Relaxed crystal structures

Sr2MnRuO6 (P4/mcc), relaxed in r2SCAN+U:
{"group": "P4/mcc", "cell": {"a": 5.571, "c": 7.76}, "sites": [["Sr", "4f", 0, 0.5, 0.25], ["Mn", "2b", 0, 0, 0], ["Ru", "2d", 0.5, 0.5, 0], ["O", "2a", 0, 0, 0.25], ["O", "2c", 0.5, 0.5, 0.25], ["O", "8m", 0.2273, 0.283, 0]]}

Ca2CoMnO5 (Pnma), relaxed in r2SCAN+U:
{"group": "Pnma", "cell": {"a": 5.319, "b": 14.971, "c": 5.485}, "sites": [["Ca", "8d", 0.4834, 0.1109, 0.0163], ["Mn", "4a", 0, 0, 0], ["Co", "4c", 0.956, 0.25, 0.9461], ["O", "8d", 0.2641, 0.9854, 0.2352], ["O", "8d", 0.021, 0.1395, 0.0651], ["O", "4c", 0.5917, 0.25, 0.8836]]}

Ca2MnTcO6 (P21/m), relaxed in r2SCAN+U:
{"group": "P2_1/m", "cell": {"a": 5.422, "b": 7.688, "c": 5.309, "beta": 89.88}, "sites": [["Ca", "2e", 0.0444, 0.25, 0.9895], ["Ca", "2e", 0.5529, 0.25, 0.5103], ["Mn", "2c", 0, 0, 0.5], ["Tc", "2b", 0.5, 0, 0], ["O", "2e", 0.4826, 0.25, 0.077], ["O", "2e", 0.9799, 0.25, 0.4214], ["O", "4f", 0.2924, 0.0415, 0.6979], ["O", "4f", 0.7998, 0.0414, 0.7939]]}

La2MnFeO6 (P-1), relaxed in r2SCAN+U:
{"group": "P-1", "cell": {"a": 5.54, "b": 5.583, "c": 7.91, "alpha": 89.53, "beta": 89.32, "gamma": 89.36}, "sites": [["La", "2i", 0.0062, 0.5348, 0.248], ["La", "2i", 0.4913, 0.0329, 0.2461], ["Mn", "1a", 0, 0, 0], ["Mn", "1b", 0, 0, 0.5], ["Fe", "1e", 0.5, 0.5, 0], ["Fe", "1h", 0.5, 0.5, 0.5], ["O", "2i", 0.0768, 0.0172, 0.7636], ["O", "2i", 0.2138, 0.3, 0.043], ["O", "2i", 0.2189, 0.2734, 0.4612], ["O", "2i", 0.2707, 0.7822, 0.4602], ["O", "2i", 0.2938, 0.7942, 0.0398], ["O", "2i", 0.4268, 0.5131, 0.7455]]}

Ni4MnO5 (R-3m), relaxed in HSE06:
{"group": "R-3m", "cell": {"a": 2.989, "c": 36.485}, "sites": [["Mn", "3a", 0, 0, 0], ["Ni", "6c", 0, 0, 0.4019], ["Ni", "6c", 0, 0, 0.1993], ["O", "6c", 0, 0, 0.2973], ["O", "6c", 0, 0, 0.1013], ["O", "3b", 0, 0, 0.5]]}

Sr2MnFeO5 (Ima2), relaxed in r2SCAN+U:
{"group": "Ima2", "cell": {"a": 16.416, "b": 5.48, "c": 5.365}, "sites": [["Sr", "8c", 0.111, 0.0119, 0.5], ["Mn", "4a", 0, 0, 0.0029], ["Fe", "4b", 0.25, 0.9338, 0.956], ["O", "8c", 0.9949, 0.2515, 0.2521], ["O", "8c", 0.1432, 0.0387, 0.0159], ["O", "4b", 0.25, 0.8813, 0.6054]]}

Ca2CoMnO5 (Ima2), relaxed in r2SCAN+U:
{"group": "Ima2", "cell": {"a": 14.947, "b": 5.499, "c": 5.312}, "sites": [["Ca", "8c", 0.1103, 0.0183, 0.51], ["Mn", "4a", 0, 0, 0.0184], ["Co", "4b", 0.25, 0.9443, 0.977], ["O", "8c", 0.9863, 0.2531, 0.2669], ["O", "8c", 0.1394, 0.0637, 0.0398], ["O", "4b", 0.25, 0.8852, 0.6111]]}

CuNi7Mn2O10 (C2/m), relaxed in r2SCAN+U:
{"group": "C2/m", "cell": {"a": 5.244, "b": 2.973, "c": 24.871, "beta": 100.35}, "sites": [["Cu", "2a", 0, 0, 0], ["Mn", "4i", 0.3247, 0, 0.1053], ["Ni", "4i", 0.7485, 0, 0.208], ["Ni", "4i", 0.1658, 0, 0.3053], ["Ni", "4i", 0.5829, 0, 0.4027], ["Ni", "2c", 0, 0, 0.5], ["O", "4i", 0.6046, 0, 0.0543], ["O", "4i", 0.0401, 0, 0.1591], ["O", "4i", 0.4572, 0, 0.2567], ["O", "4i", 0.8743, 0, 0.354], ["O", "4i", 0.2914, 0, 0.4513]]}

Ni4MnO5 (P63/mmc), relaxed in r2SCAN+U:
{"group": "P6_3/mmc", "cell": {"a": 2.984, "c": 24.607}, "sites": [["Mn", "2d", "1/3", "2/3", 0.75], ["Ni", "4f", "1/3", "2/3", 0.0486], ["Ni", "4e", 0, 0, 0.146], ["O", "2a", 0, 0, 0], ["O", "4f", "1/3", "2/3", 0.5973], ["O", "4f", "1/3", "2/3", 0.1945]]}
